Relaxed structures: Cr2Te2BrI

Sheets with different numbers of (001) layers were taken from layered Cr2Te2BrI, stacked as in the bulk. Indices refer to the conventional cell of the ordered crystal (Pmm2). Each sheet stands free in vacuum, and its atoms and in-plane lattice relaxed.

Cr2Te2BrI (Pmm2), spin-polarized, relaxed in rVV10:
{"group": "Pmm2", "cell": {"a": 3.875, "b": 5.522, "c": 8.03}, "sites": [["Br", "1c", 0.5, 0, 0.7708], ["Cr", "1a", 0, 0, 0.9834], ["Cr", "1d", 0.5, 0.5, 0.2807], ["I", "1b", 0, 0.5, 0.5209], ["Te", "1b", 0, 0.5, 0.0395], ["Te", "1c", 0.5, 0, 0.2256]]}

A sheet of Cr2Te2BrI (Pmm2), 1 layer, spin-polarized, relaxed in r2SCAN+D3(BJ):
6
Lattice="5.439 0 0 0 3.8162 0 0 0 19.0239" pbc="T T F"
I 2.719 0 6.485
Cr 2.719 1.908 8.427
Te 0 1.908 8.887
Te 2.719 0 10.357
Cr 0 0 10.827
Br 0 1.908 12.523

A sheet of Cr2Te2BrI (Pmm2), 1 layer, spin-polarized, relaxed in rVV10:
6
Lattice="5.4888 0 0 0 3.8599 0 0 0 19.0239" pbc="T T F"
I 2.744 0 6.453
Cr 2.744 1.93 8.406
Te 0 1.93 8.895
Te 2.744 0 10.349
Cr 0 0 10.848
Br 0 1.93 12.556

A sheet of Cr2Te2BrI (Pmm2), 2 layers, spin-polarized, relaxed in r2SCAN+D3(BJ):
12
Lattice="5.4493 0 0 0 3.8215 0 0 0 27.0548" pbc="T T F"
I 2.725 0 6.465
Cr 2.725 1.911 8.405
Te 0 1.911 8.848
Te 2.725 0 10.335
Cr 0 0 10.78
Br 0 1.911 12.469
I 2.725 0 14.583
Cr 2.725 1.911 16.5
Te 0 1.911 16.939
Te 2.725 0 18.424
Cr 0 0 18.879
Br 0 1.911 20.572

A sheet of Cr2Te2BrI (Pmm2), 2 layers, spin-polarized, relaxed in rVV10:
12
Lattice="5.505 0 0 0 3.8672 0 0 0 27.0548" pbc="T T F"
I 2.753 0 6.448
Cr 2.753 1.934 8.4
Te 0 1.934 8.867
Te 2.753 0 10.343
Cr 0 0 10.812
Br 0 1.934 12.522
I 2.753 0 14.535
Cr 2.753 1.934 16.465
Te 0 1.934 16.93
Te 2.753 0 18.404
Cr 0 0 18.883
Br 0 1.934 20.589
